Relaxed surfaces of Sc20O19 (I4/m)

Miller indices refer to the conventional cell with roughly a = 10.0 Å, c = 9.0 Å. A slab's termination, or an adsorbate's site, needn't be the most stable one. Unless it was free, the lattice is the bulk crystal's, which may come from another functional.

A (114) slab (95 O and 100 Sc atoms), relaxed in r2SCAN with the first 78 atoms held:
195
Lattice="14.0765 0 0 -7.0382 14.7625 0 0 0 25.3407" pbc="T T F"
Sc 3.519 0.675 10.656
Sc 10.557 0.675 10.656
O -3.519 8.057 10.656
O 3.519 8.057 10.656
O 12.637 1.3 10.854
O 5.612 1.356 10.871
Sc -1.379 8.783 10.861
Sc 5.659 8.769 10.906
O 7.769 9.358 11.032
Sc 0.684 2.033 11.085
Sc 7.714 2.021 11.082
O 0.731 9.337 11.097
O 2.864 2.658 11.283
O 9.844 2.671 11.287
Sc -4.273 10.09 11.324
Sc 2.765 10.105 11.279
Sc 4.931 3.386 11.513
Sc 11.981 3.378 11.51
O -2.165 10.705 11.529
O 4.873 10.725 11.464
O 7.038 4.031 11.717
Sc 0 11.42 11.691
Sc 7.038 11.404 11.742
Sc 2.096 4.684 11.923
Sc 9.146 4.676 11.92
O -4.873 12.119 11.904
O 2.165 12.099 11.969
O 4.232 5.391 12.146
Sc -2.765 12.734 12.11
O 11.213 5.404 12.15
Sc 4.273 12.72 12.155
Sc -0.684 6.029 12.348
O 6.307 13.487 12.337
Sc 6.362 6.041 12.352
O -0.731 13.466 12.401
Sc 1.379 14.056 12.527
O 8.465 6.706 12.562
O 1.44 6.761 12.579
Sc -5.659 14.042 12.572
O 3.519 0.005 12.777
O 10.557 0.005 12.777
Sc -3.519 7.387 12.777
Sc 3.519 7.387 12.777
Sc 5.659 0.717 13.027
Sc 12.698 0.731 12.982
O 5.599 8.012 12.974
O -1.426 8.067 12.992
O 0.731 1.286 13.217
O 7.769 1.307 13.152
Sc 0.676 8.732 13.202
Sc 7.723 8.744 13.206
Sc 9.803 2.039 13.444
Sc 2.765 2.053 13.399
O -4.175 9.369 13.404
O 2.806 9.382 13.408
O 4.873 2.674 13.585
O 11.911 2.654 13.65
Sc -2.108 10.097 13.634
Sc 4.943 10.089 13.631
Sc 0 3.369 13.812
O 0 10.742 13.837
Sc 7.038 3.353 13.863
O 9.203 4.068 14.025
Sc -4.943 11.395 14.043
Sc 2.108 11.387 14.041
O 2.165 4.048 14.09
Sc 11.311 4.683 14.23
Sc 4.273 4.668 14.275
O -2.806 12.102 14.267
O 4.175 12.115 14.271
O -0.731 5.415 14.522
O 6.307 5.436 14.457
Sc 6.354 12.74 14.469
Sc -0.676 12.752 14.472
Sc 1.379 6.004 14.648
Sc 8.417 5.99 14.693
O 1.426 13.417 14.683
O -5.599 13.473 14.7
Sc 0.134 13.048 7.381
Sc 7.133 12.95 7.517
O 0.215 5.72 7.583
Sc 2.193 6.072 7.685
Sc 9.239 6.2 7.748
O 2.121 13.68 7.657
O -4.944 13.626 7.776
Sc 4.148 14.135 7.935
O 6.31 0.155 8.004
O -2.842 6.907 7.99
O 4.184 6.91 7.981
Sc -2.857 14.141 7.953
O 13.372 0.093 8.09
Sc -0.772 7.371 8.119
Sc 6.283 7.386 8.147
O 8.456 8.126 8.302
O 1.464 8.077 8.392
Sc 1.39 0.737 8.455
Sc 8.403 0.706 8.46
O 3.527 1.367 8.54
O 10.572 1.361 8.546
Sc -3.544 8.775 8.647
Sc 3.519 8.766 8.655
Sc 5.626 2 8.796
Sc 12.696 2.013 8.841
O -1.428 9.35 8.754
O 5.619 9.349 8.811
O 0.689 2.689 8.91
Sc 7.716 10.048 8.922
O 7.716 2.672 9.008
Sc 0.694 10.049 8.961
Sc 2.79 3.338 9.135
Sc 9.855 3.34 9.135
O -4.212 10.718 9.246
O 2.849 10.697 9.188
O 11.948 3.978 9.349
Sc -2.029 11.404 9.286
Sc 4.959 11.404 9.28
Sc -0.002 4.676 9.397
O 4.963 3.974 9.451
Sc 7.092 4.684 9.457
O 7.063 12.074 9.602
O 2.145 5.415 9.748
Sc -4.912 12.69 9.729
Sc 2.048 12.701 9.689
O 9.186 5.368 9.835
Sc 4.258 5.958 9.943
Sc -2.772 5.953 9.973
O -2.86 13.437 10.012
O 4.199 13.423 10.027
O 6.294 6.725 10.241
O -0.728 6.762 10.15
Sc -0.691 14.083 10.174
Sc 6.342 14.071 10.179
Sc 8.413 7.342 10.395
O 8.474 0.038 10.486
Sc 1.383 7.346 10.455
O -5.61 14.735 10.479
O 3.523 6.719 14.889
O 10.558 6.727 14.871
Sc -3.508 14.092 14.888
Sc 3.524 14.098 14.887
O 12.663 0.037 15.14
Sc 5.685 7.462 15.149
Sc -1.371 7.452 15.162
O -1.421 14.748 15.161
O 0.75 8.043 15.307
O 7.793 8.028 15.333
Sc 7.732 0.744 15.363
Sc 0.678 0.75 15.368
O 2.821 1.317 15.521
O 9.906 1.325 15.546
Sc 2.781 8.796 15.596
Sc 9.802 8.828 15.587
O -2.166 9.407 15.727
O 4.858 9.369 15.775
Sc 4.888 2.074 15.884
Sc 11.972 2.076 15.88
O -0.031 2.745 15.929
Sc -0.055 10.085 16.064
Sc 7.003 10.107 16.104
O 2.114 10.759 16.129
Sc 2.077 3.378 16.213
Sc 9.173 3.424 16.151
O -4.894 10.779 16.202
O 4.237 4.044 16.386
O 11.295 4.049 16.37
Sc -2.791 11.429 16.416
Sc 4.296 11.437 16.399
Sc -0.691 4.733 16.534
Sc 6.369 4.751 16.539
O -0.695 12.163 16.554
O 6.334 12.184 16.636
Sc -5.638 12.704 16.678
Sc 1.424 12.687 16.697
O 1.392 5.384 16.79
O 8.469 5.382 16.841
Sc 3.523 5.978 16.896
Sc 10.566 6.01 16.876
O -3.541 13.406 16.938
O 3.499 13.407 16.971
O 5.59 6.651 17.227
Sc -1.313 14.157 17.221
Sc 5.714 14.157 17.199
O -1.421 6.634 17.252
Sc 0.759 7.37 17.392
Sc 7.812 7.359 17.38
O 0.763 14.528 17.382
O -6.28 14.594 17.356
Sc 9.764 0.618 17.58
Sc 2.735 0.658 17.641
O 2.839 7.865 17.557
O 9.889 7.881 17.558
O 4.706 1.034 17.694
O 11.739 1.074 17.679
Sc -2.193 8.561 17.809
Sc 4.826 8.562 17.83

A (103) slab (76 O and 80 Sc atoms), relaxed in r2SCAN with the first 59 atoms held:
156
Lattice="9.9536 0 0 -4.9768 15.5788 0 0 0 26.1741" pbc="T T F"
Sc 0 8.897 11.028
O 4.977 8.904 11.002
Sc 3.965 1.613 11.151
O 8.947 1.646 11.161
Sc 2.93 9.837 11.305
O -2.048 9.886 11.259
Sc 6.945 2.53 11.424
O 1.984 2.565 11.434
O 1.014 10.877 11.554
Sc 5.957 10.872 11.564
Sc 0 3.5 11.713
O 4.977 3.5 11.713
Sc -0.98 11.706 11.861
O 3.963 11.702 11.871
O 7.969 4.434 11.991
Sc 3.008 4.47 12.002
Sc 2.047 12.741 12.121
O -2.929 12.692 12.166
O 1.007 5.353 12.265
Sc 5.989 5.386 12.275
O 0 13.674 12.423
Sc 4.977 13.682 12.398
Sc -0.998 6.385 12.572
O 4.001 6.368 12.567
Sc -2.047 14.62 12.681
O 2.929 14.636 12.745
Sc 1.966 7.313 12.849
O 6.911 7.304 12.846
O 1.014 0.048 13.04
Sc 5.957 0.05 13.03
Sc 4.977 8.269 13.134
O 3.963 0.912 13.227
Sc 8.973 0.91 13.237
Sc -1.966 9.226 13.419
O 3.043 9.234 13.421
O 7.025 1.903 13.522
Sc 2.047 1.919 13.587
Sc 0.998 10.153 13.695
O 5.952 10.171 13.7
O 0 2.865 13.844
Sc 4.977 2.857 13.87
O -1.007 11.185 14.002
Sc 3.965 11.153 13.993
O 2.929 3.846 14.101
Sc 7.907 3.797 14.146
Sc -3.008 12.069 14.266
O 1.984 12.104 14.276
Sc 0.98 4.833 14.406
O 5.991 4.837 14.396
Sc 0 13.039 14.555
O 4.977 13.039 14.555
O -1.014 5.662 14.713
Sc 3.997 5.666 14.703
O -1.984 13.974 14.833
Sc 3.008 14.009 14.844
O 2.048 6.653 15.008
Sc 7.023 6.702 14.963
Sc -3.965 14.925 15.117
O 1.007 14.892 15.107
Sc -0.106 4.942 7.547
Sc -1.08 13.234 7.664
Sc 2.963 5.871 7.815
O 8.002 5.923 7.804
O 3.899 13.389 7.857
O -2.924 14.22 7.879
O 0.937 6.799 7.959
Sc 2.006 14.077 7.95
Sc 5.082 14.992 8.042
Sc 6.046 6.691 8.079
O -0.001 15.05 8.117
O 4.001 7.727 8.231
O 7.917 0.393 8.375
Sc -0.979 7.693 8.436
Sc 3.034 0.346 8.585
O 6.951 8.612 8.58
Sc 2.001 8.545 8.693
O 1.028 1.265 8.759
Sc 5.964 1.263 8.824
O 0.024 9.538 8.906
O 3.975 2.234 9.028
Sc 8.932 2.164 8.995
Sc 4.969 9.506 8.956
Sc 1.956 3.178 9.148
Sc -2.012 10.476 9.134
O 2.981 10.456 9.183
O 6.965 3.148 9.346
Sc 0.959 11.411 9.338
O 5.957 11.386 9.447
Sc 4.971 4.11 9.478
O -0.02 4.122 9.603
Sc 4.005 12.363 9.623
Sc 7.942 5.053 9.811
O -0.992 12.369 9.758
O 2.988 5.018 9.894
Sc -2.988 13.319 9.958
O 1.992 13.343 9.981
Sc 1.02 6.048 10.107
O 5.992 6.048 10.167
Sc -0.013 14.292 10.25
O -0.998 6.958 10.431
Sc 3.968 6.956 10.368
O -1.983 15.285 10.602
Sc 2.997 15.29 10.592
O 2.008 7.95 10.739
Sc 7.01 7.959 10.741
Sc 0.96 0.596 10.861
O 5.95 0.634 10.894
Sc 0.01 7.64 15.202
O 4.971 7.629 15.24
O 8.985 0.338 15.386
Sc 4.012 0.354 15.434
O -1.997 8.595 15.539
Sc 2.937 8.582 15.509
Sc 6.946 1.238 15.681
O 1.966 1.253 15.671
O 1.003 9.581 15.914
Sc 5.987 9.579 15.882
Sc 0.016 2.267 16.002
Sc -0.993 10.5 16.139
O 3.946 10.496 16.119
Sc 2.997 3.201 16.305
O 7.966 3.178 16.288
O -2.953 11.481 16.37
O 1.007 4.166 16.517
Sc 1.976 11.503 16.533
Sc 5.956 4.17 16.637
O 0.012 12.449 16.648
O 3.986 5.143 16.818
Sc 5.034 12.414 16.814
Sc -0.961 5.124 16.907
Sc -1.986 13.392 17.016
O 2.984 13.373 16.961
O 6.968 6.041 17.089
Sc 2.008 6.053 17.144
O -3.998 14.321 17.223
Sc 0.997 14.389 17.18
O 0.008 7.046 17.327
Sc 4.993 7.005 17.283
Sc 3.981 15.26 17.432
Sc -2.032 7.922 17.545
O 2.993 7.925 17.649
O -1.013 15.202 17.633
Sc 1.973 0.591 17.69
O 7.034 0.551 17.916
Sc 0.93 8.942 17.93
O 5.971 8.79 18.013
O 0.006 1.49 18.099
Sc 4.864 1.527 18.215
O -1.023 9.663 18.193
Sc 3.989 9.801 18.191
Sc 7.937 2.465 18.32
O 2.116 10.52 18.341
O 2.912 2.321 18.396
O 6.051 3.138 18.4
Sc -2.898 10.624 18.438
Sc 1.081 3.311 18.607

A (130) slab (76 O and 80 Sc atoms), relaxed in r2SCAN with the first 58 atoms held:
156
Lattice="8.8957 0 0 -4.4479 15.738 0 0 0 27.2488" pbc="T T F"
Sc -2.2 10.121 11.309
Sc 2.2 10.121 11.309
O 4.448 10.06 11.294
O -2.224 7.869 11.592
Sc 0 7.869 11.592
O 2.224 7.869 11.592
Sc 4.448 7.869 11.592
Sc 2.2 5.617 11.875
Sc 6.695 5.617 11.875
O 0 5.716 11.936
O 4.448 5.678 11.89
Sc 0 3.473 12.199
Sc 4.448 3.485 12.206
O 2.258 3.462 12.282
O 6.638 3.462 12.282
Sc 2.2 1.291 12.488
O 4.448 1.276 12.549
Sc 6.695 1.291 12.488
O 0 1.23 12.586
Sc 0 14.771 12.841
Sc 4.448 14.778 12.828
O -2.258 14.854 12.851
O 2.258 14.854 12.851
Sc -2.197 12.59 13.166
Sc 2.197 12.59 13.166
O 4.448 12.59 13.166
O -2.258 10.327 13.48
O 2.258 10.327 13.48
Sc 0 10.41 13.491
Sc 4.448 10.403 13.504
O 4.448 8.213 13.745
Sc -2.247 8.152 13.844
O 0 8.167 13.783
Sc 2.247 8.152 13.844
Sc 0 5.957 14.126
O 2.19 5.981 14.05
Sc 4.448 5.97 14.133
O 6.706 5.981 14.05
O 4.448 3.727 14.396
O 0 3.765 14.442
Sc 2.247 3.825 14.457
Sc 6.648 3.825 14.457
Sc 0 1.574 14.74
O 2.224 1.574 14.74
Sc 4.448 1.574 14.74
O 6.672 1.574 14.74
Sc -2.2 15.06 15.022
Sc 2.2 15.06 15.022
O 4.448 15.121 15.037
O 0 15.159 15.083
Sc 0 12.915 15.346
O -2.258 12.905 15.429
O 2.258 12.905 15.429
Sc 4.448 12.928 15.353
Sc -2.2 10.734 15.636
Sc 2.2 10.734 15.636
O 0 10.673 15.734
O 4.448 10.719 15.696
O 0 4.798 7.408
O 4.448 4.759 7.6
Sc 2.092 4.891 7.564
Sc 6.804 4.891 7.564
O 2.274 2.756 7.783
O 6.621 2.756 7.783
Sc 4.448 2.746 7.883
Sc 0 2.741 7.952
O 0 0.517 8.065
Sc 2.158 0.632 8.232
O 4.448 0.597 8.225
Sc 6.738 0.631 8.231
Sc 0 14.139 8.491
Sc 4.448 14.143 8.516
O -2.23 14.157 8.495
O 2.229 14.157 8.495
O 0 11.973 8.696
O 4.448 11.96 8.721
Sc -2.217 11.956 8.817
Sc 2.217 11.957 8.818
O -2.224 9.774 9.07
Sc 0 9.828 9.11
O 2.224 9.774 9.069
Sc 4.448 9.82 9.13
Sc 2.207 7.632 9.316
Sc 6.688 7.632 9.317
O 0 7.641 9.466
O 4.448 7.623 9.453
Sc 0 5.415 9.59
Sc 4.448 5.448 9.552
O 2.29 5.409 9.676
O 6.605 5.409 9.676
Sc 2.189 3.141 10.033
Sc 6.707 3.142 10.033
O 4.448 3.153 9.981
O 2.276 0.864 10.347
O 6.62 0.864 10.347
Sc 0 0.937 10.359
Sc 4.448 0.933 10.383
O 0 14.495 10.597
O 4.448 14.452 10.634
Sc -2.194 14.433 10.706
Sc 2.194 14.433 10.705
O -2.252 12.275 10.932
O 2.252 12.275 10.932
Sc 4.448 12.248 10.969
Sc 0 12.26 10.958
O 0 10.017 11.257
Sc 0 8.48 15.987
Sc 4.448 8.466 16.002
O -2.189 8.564 15.996
O 2.189 8.564 15.996
O 0 6.299 16.305
Sc 2.262 6.303 16.331
Sc 6.634 6.303 16.331
O 2.184 4.047 16.604
O 6.713 4.048 16.604
Sc 0 4.131 16.647
Sc 4.448 4.148 16.644
O 4.448 1.9 16.891
O 0 1.955 16.876
Sc 2.198 1.878 16.984
Sc 6.698 1.878 16.984
O -2.201 15.385 17.207
O 2.201 15.385 17.207
Sc 4.448 15.467 17.246
Sc 0 15.42 17.287
O 0 13.223 17.593
O 4.448 13.211 17.564
Sc -2.223 13.153 17.709
Sc 2.222 13.153 17.71
O -2.232 10.951 17.775
O 2.233 10.951 17.775
Sc 4.448 10.945 17.963
Sc 0 10.962 17.967
Sc -2.263 8.742 18.13
Sc 2.263 8.742 18.13
O 0 8.8 18.198
O 4.448 8.836 18.301
Sc 0 6.613 18.425
Sc 4.448 6.616 18.497
O 2.18 6.641 18.644
O 6.716 6.641 18.644
Sc 2.273 4.461 18.709
Sc 6.622 4.46 18.709
O 0 4.451 18.84
Sc 4.448 2.253 19.01
O 4.448 4.43 18.967
Sc 0 2.262 19.07
O 2.254 2.311 19.176
O 6.642 2.311 19.176
Sc 2.206 0.12 19.396
Sc 6.69 0.121 19.396
O 4.448 0.061 19.468
Sc 0 13.625 19.738
O -2.255 13.798 19.738
O 2.256 13.798 19.738
Sc 4.448 13.563 19.764

A (231) slab (76 O and 80 Sc atoms), relaxed in r2SCAN with the first 59 atoms held:
156
Lattice="8.3259 0 0 -3.5549 20.0742 0 0 0 25.4191" pbc="T T F"
O 3.036 2.02 10.81
Sc 1.207 12.098 10.82
O -1.17 7.686 10.904
Sc -2.96 17.729 10.942
Sc 4.813 3.31 11.019
O 3.022 13.318 11.004
Sc 0.599 8.983 11.181
O -1.179 19.021 11.181
Sc 4.71 14.657 11.342
Sc 4.158 0.238 11.419
O 6.502 4.649 11.357
Sc -0.01 5.869 11.541
O 2.368 10.281 11.457
O -1.839 15.947 11.551
O 5.905 1.54 11.747
Sc 4.145 11.577 11.717
O 1.787 7.223 11.84
Sc 0.024 17.239 11.848
Sc 7.747 2.86 11.953
O 5.945 12.882 11.956
O 1.821 18.626 12.109
Sc 3.609 8.539 12.152
O 1.217 4.192 12.274
O 5.361 9.851 12.302
Sc -0.574 14.211 12.25
Sc 3.609 19.9 12.324
Sc 2.975 5.462 12.499
O 0.588 1.073 12.696
O 4.733 6.732 12.723
Sc -1.214 11.099 12.674
Sc 2.969 16.788 12.747
Sc 2.341 2.385 12.846
O 0.574 12.372 12.889
Sc 6.528 8.064 13.045
O 4.775 18.117 13.042
O 4.163 3.702 13.158
Sc 2.371 13.76 13.15
O 0.045 9.385 13.251
Sc -1.75 19.421 13.281
O 4.234 15.051 13.447
O 3.582 0.644 13.541
Sc 5.96 5.055 13.456
O -0.552 6.276 13.64
Sc 1.792 10.686 13.579
Sc -2.316 16.341 13.656
Sc 5.351 1.941 13.817
O 3.574 11.978 13.817
Sc 1.137 7.615 13.978
O -0.627 17.68 13.994
O 7.12 3.238 14.093
Sc 5.355 13.269 14.056
O 2.913 8.905 14.187
Sc 1.187 18.901 14.178
Sc 0.572 4.535 14.353
O -1.223 14.571 14.383
O 6.539 0.18 14.476
Sc 4.776 10.196 14.484
O 2.372 5.839 14.592
Sc 0.619 15.892 14.59
Sc 5.582 10.808 7.564
O 7.558 0.78 7.711
Sc 0.838 2.001 7.665
Sc 1.401 16.471 7.7
O 3.281 6.424 7.838
O -1.008 12.017 7.795
Sc 4.821 7.746 7.939
O 2.582 3.223 7.986
O 6.66 9.002 8.02
Sc 0.588 13.36 8.045
O 3.145 17.666 7.963
O 2.451 14.68 8.241
Sc 4.739 19.056 8.181
Sc 4.09 4.634 8.311
O 1.864 0.231 8.362
O 5.974 6.007 8.508
Sc -0.01 10.311 8.555
Sc 4.194 15.974 8.654
Sc 3.583 1.577 8.805
O 1.749 11.682 8.771
O 5.32 2.951 8.922
Sc -0.61 7.344 8.875
Sc 3.561 12.973 8.891
O -2.412 17.348 8.883
Sc -0.581 18.628 9.048
O 1.23 8.602 9.078
Sc 7.11 4.315 9.209
Sc 3.004 9.955 9.212
O 5.365 14.282 9.28
Sc -1.155 15.607 9.399
O 1.223 19.944 9.381
Sc 6.582 1.239 9.474
O 0.579 5.623 9.479
Sc 2.332 6.837 9.59
O 4.732 11.234 9.649
O 0.618 16.891 9.717
Sc -1.811 12.509 9.781
Sc 1.658 3.709 9.982
O 4.117 8.117 10.01
Sc 2.363 18.18 9.966
O -0.027 13.757 10.077
Sc 5.951 9.46 10.161
O 4.189 19.446 10.198
O 3.542 5.072 10.349
Sc 1.777 15.1 10.358
Sc 1.235 0.719 10.536
Sc 5.394 6.39 10.637
O -0.567 10.788 10.593
O 3.611 16.434 10.636
O -1.772 11.562 14.747
Sc 0.034 1.485 14.827
Sc 4.152 7.182 14.849
O 2.424 17.21 14.883
O 1.815 2.803 14.977
Sc 0.051 12.852 14.998
Sc 4.212 18.524 15.221
Sc 3.597 4.047 15.34
O 1.82 14.13 15.325
Sc -0.592 9.732 15.441
O -2.301 19.791 15.361
Sc 3.584 15.402 15.548
O 5.334 5.396 15.562
O 1.177 11.064 15.662
O 5.363 16.7 15.746
Sc 2.99 1.008 15.771
O 4.789 2.281 15.868
Sc 7.14 6.677 15.934
Sc 2.988 12.315 16.027
O 0.606 7.997 16.052
O 4.763 13.663 16.121
Sc -1.194 18.02 16.196
Sc 6.559 3.596 16.277
Sc 2.418 9.29 16.317
O 0.629 19.343 16.267
O 0.024 4.915 16.435
Sc 5.986 0.549 16.532
Sc -1.743 14.981 16.493
Sc 1.764 6.277 16.592
O 4.208 10.626 16.582
Sc 5.933 11.959 16.729
O 0.031 16.261 16.674
O 7.666 1.908 16.921
Sc 1.773 17.615 16.858
O 3.503 7.542 16.972
Sc 1.243 3.244 17.08
O -0.626 13.254 17.091
O 2.856 4.641 17.309
Sc 1.226 14.58 17.338
O 3.442 18.9 17.339
Sc 5.368 8.969 17.382
Sc 0.465 0.149 17.454
O -1.335 10.328 17.492
O 2.847 15.929 17.55
Sc 4.67 5.777 17.59
O 6.16 7.161 17.668
Sc 0.414 11.475 17.696
Sc 4.567 17.103 17.831

A (100) slab (57 O and 60 Sc atoms), relaxed in r2SCAN:
117
Lattice="8.8957 0 0 0 9.9536 0 0 0 30.9391" pbc="T T F"
O 0 5.775 7.569
O 4.448 5.769 7.627
Sc 2.148 5.766 7.713
Sc 6.747 5.766 7.713
O 2.271 3.833 8.42
O 6.625 3.833 8.42
Sc 0 3.84 8.578
Sc 4.448 3.906 8.605
O 2.266 6.841 9.443
O 6.63 6.841 9.443
Sc 4.448 6.929 9.38
O 0 1.867 9.472
Sc 0 6.864 9.46
O 4.448 1.95 9.565
Sc 2.187 2.014 9.566
Sc 6.709 2.014 9.566
Sc 0 0.001 10.422
Sc 4.448 0.011 10.403
Sc 2.21 4.878 10.54
O 4.448 4.948 10.455
Sc 6.686 4.878 10.54
O 2.218 0.056 10.604
O 6.677 0.056 10.604
Sc 2.192 7.905 11.296
Sc 6.704 7.905 11.296
O 4.448 7.953 11.419
O 2.259 2.852 11.534
O 6.636 2.852 11.534
Sc 0 3.019 11.498
Sc 4.448 2.992 11.545
O 0 8.003 11.498
O 4.448 0.959 12.4
Sc 4.448 5.952 12.413
O 0 0.958 12.461
Sc 0 5.954 12.45
O 2.265 6.04 12.527
O 6.631 6.04 12.527
Sc 2.255 0.954 12.59
Sc 6.641 0.954 12.59
Sc 2.203 4.008 13.388
Sc 6.693 4.008 13.388
O 2.181 8.896 13.36
O 6.715 8.896 13.36
O 4.448 3.981 13.541
Sc 0 8.945 13.484
Sc 4.448 8.935 13.46
O 0 3.954 13.567
O 4.448 6.887 14.422
Sc 0 1.946 14.49
Sc 4.448 1.917 14.514
O 2.189 2.064 14.475
O 6.707 2.064 14.475
O 0 6.95 14.469
Sc 2.251 7.034 14.481
Sc 6.644 7.034 14.481
O 0 0 15.47
Sc 2.255 0 15.47
Sc 6.641 0 15.47
Sc 0 4.977 15.47
O 2.225 4.977 15.47
Sc 4.448 4.977 15.47
O 6.671 4.977 15.47
Sc 0 8.008 16.449
Sc 4.448 8.037 16.426
Sc 2.251 2.919 16.458
Sc 6.644 2.919 16.458
O 0 3.003 16.47
O 4.448 3.066 16.517
O 2.189 7.89 16.464
O 6.707 7.89 16.464
O 0 5.999 17.372
O 4.448 5.972 17.398
Sc 0 1.008 17.455
Sc 4.448 1.019 17.479
O 2.181 1.057 17.579
O 6.715 1.057 17.579
Sc 2.203 5.946 17.551
Sc 6.693 5.946 17.551
Sc 2.255 9 18.35
Sc 6.641 9 18.35
O 2.265 3.914 18.412
O 6.631 3.914 18.412
Sc 0 3.999 18.489
Sc 4.448 4.001 18.526
O 0 8.996 18.478
O 4.448 8.995 18.539
O 0 1.95 19.441
Sc 0 6.935 19.441
Sc 4.448 6.961 19.394
O 2.259 7.102 19.405
O 6.636 7.102 19.405
O 4.448 2 19.52
Sc 2.192 2.049 19.643
Sc 6.704 2.049 19.643
O 2.218 9.897 20.335
O 6.677 9.897 20.335
Sc 2.21 5.076 20.399
Sc 6.686 5.076 20.399
O 4.448 5.006 20.484
Sc 4.448 9.943 20.536
Sc 0 9.952 20.517
Sc 2.187 7.939 21.374
Sc 6.709 7.939 21.374
O 4.448 8.004 21.374
Sc 0 3.089 21.479
O 2.266 3.112 21.496
O 6.63 3.112 21.496
O 0 8.087 21.468
Sc 4.448 3.024 21.559
Sc 4.448 6.048 22.334
Sc 0 6.113 22.361
O 2.271 6.121 22.519
O 6.625 6.121 22.519
Sc 2.148 4.188 23.226
Sc 6.747 4.188 23.226
O 4.448 4.184 23.313
O 0 4.179 23.37

A (231) slab (76 O and 80 Sc atoms), relaxed in r2SCAN with the first 63 atoms held:
156
Lattice="8.3259 0 0 -3.5549 20.0742 0 0 0 25.9302" pbc="T T F"
O 0.588 1.073 10.943
Sc -1.214 11.099 10.921
O 4.733 6.732 10.97
Sc 2.969 16.788 10.994
Sc 2.341 2.385 11.093
O 0.574 12.372 11.136
Sc 6.528 8.064 11.291
O 4.775 18.117 11.289
O 4.163 3.702 11.405
Sc 2.371 13.76 11.397
O 0.045 9.385 11.498
Sc -1.75 19.421 11.528
Sc 5.96 5.055 11.703
O 4.234 15.051 11.694
O 3.582 0.644 11.788
Sc 1.792 10.686 11.826
O -0.552 6.276 11.887
Sc -2.316 16.341 11.903
Sc 5.351 1.941 12.064
O 3.574 11.978 12.064
Sc 1.137 7.615 12.225
O -0.627 17.68 12.241
O 7.12 3.238 12.34
Sc 5.355 13.269 12.302
O 2.913 8.905 12.434
Sc 1.187 18.901 12.425
Sc 0.572 4.535 12.6
O -1.223 14.571 12.63
O 6.539 0.18 12.723
Sc 4.776 10.196 12.731
O 2.372 5.839 12.839
Sc 0.619 15.892 12.837
Sc 0.035 1.497 13.035
O -1.752 11.584 12.992
Sc 4.178 7.168 13.134
O 1.788 2.808 13.185
Sc 0.036 12.857 13.207
O 2.414 17.223 13.158
Sc 4.172 18.494 13.382
Sc 3.538 4.056 13.558
Sc -0.605 9.745 13.631
O 1.786 14.105 13.579
O -2.396 19.764 13.607
Sc 3.539 15.416 13.729
O 5.326 5.33 13.773
Sc 2.955 1.022 13.928
O 1.202 11.074 13.925
Sc 7.124 6.717 14.034
O 5.36 16.733 14.041
O 4.797 2.342 14.134
Sc 3.002 12.379 14.164
O 0.66 8.008 14.331
Sc -1.169 18.087 14.34
O 4.779 13.675 14.424
Sc 6.544 3.644 14.462
Sc 2.437 9.299 14.539
O 0.645 19.307 14.524
O 0 4.935 14.701
Sc -1.777 14.972 14.701
Sc 5.889 0.572 14.862
Sc 1.782 6.227 14.939
O 4.126 10.638 14.878
O -0.008 16.27 14.977
O 5.745 14.279 7.698
Sc -0.999 15.608 7.843
O 0.827 16.721 7.981
O 5.099 11.177 8.051
Sc -1.756 12.542 8.164
O 0.089 13.74 8.316
Sc 2.391 18.109 8.257
Sc 1.945 3.762 8.435
O 4.447 8.093 8.468
Sc 5.942 9.43 8.561
O 4.254 19.365 8.598
O 3.711 4.938 8.706
Sc 1.842 15.034 8.684
Sc 1.136 0.674 8.777
O -0.542 10.727 8.786
Sc 5.284 6.333 8.939
O 3.596 16.456 8.916
O 3.026 1.989 9.005
O -1.167 7.673 9.146
Sc 1.215 12.092 9.159
O 3.016 13.31 9.24
Sc -2.943 17.728 9.157
Sc 4.756 3.263 9.393
Sc 0.592 8.994 9.509
Sc 4.73 14.665 9.469
O -1.235 19.115 9.496
Sc 4.14 0.271 9.629
O 6.466 4.638 9.642
O 2.349 10.279 9.703
Sc -0.016 5.926 9.764
Sc 4.11 11.581 9.848
O -1.818 15.938 9.83
O 5.945 1.587 10.003
Sc -0.003 17.346 9.986
Sc 7.749 2.911 10.113
O 1.74 7.253 10.147
O 5.974 12.887 10.175
Sc 3.535 8.52 10.297
O 1.841 18.591 10.308
O 1.174 4.169 10.528
O 5.332 9.834 10.532
Sc -0.52 14.231 10.51
Sc 3.544 19.921 10.528
Sc 2.917 5.476 10.677
O 7.661 1.869 15.047
Sc 5.936 11.83 15.039
Sc 1.76 17.554 15.2
O 3.542 7.548 15.282
O -0.621 13.184 15.314
Sc 1.212 3.133 15.469
O 3.549 18.856 15.46
O 3.017 4.528 15.61
Sc 5.396 8.815 15.572
Sc 1.214 14.491 15.713
Sc 0.6 0.141 15.839
O -1.158 10.192 15.809
Sc 4.827 5.814 15.95
O 2.989 15.845 15.873
Sc 0.618 11.437 16.147
O 6.602 7.035 16.167
O 2.4 12.744 16.219
Sc 4.775 17.094 16.222
Sc 4.186 2.724 16.356
O -1.793 18.368 16.402
O 5.972 4.019 16.508
Sc -0.006 8.344 16.453
O 1.823 9.649 16.57
Sc -0.561 5.292 16.741
Sc 4.135 14.03 16.654
O -2.389 15.338 16.763
Sc -0.034 19.699 16.801
O 5.32 0.97 16.95
Sc 3.553 11.048 16.976
Sc 7.152 2.245 17.108
O 1.167 6.661 17.065
O 5.417 12.269 17.069
Sc -0.578 16.658 17.127
Sc 3.047 8.026 17.328
O 1.225 17.935 17.25
Sc -1.185 13.637 17.351
Sc 2.948 19.313 17.474
O 0.448 3.629 17.635
Sc 2.257 4.913 17.626
O 4.674 9.4 17.566
O 0.508 14.964 17.806
Sc -1.811 10.556 17.855
O 8.13 0.52 18.014
Sc 2.387 16.252 17.965
O -0.215 11.962 18.118
Sc 1.489 1.837 18.208
O 3.983 17.61 18.2
Sc 1.556 13.156 18.333
Sc -2.605 18.789 18.424
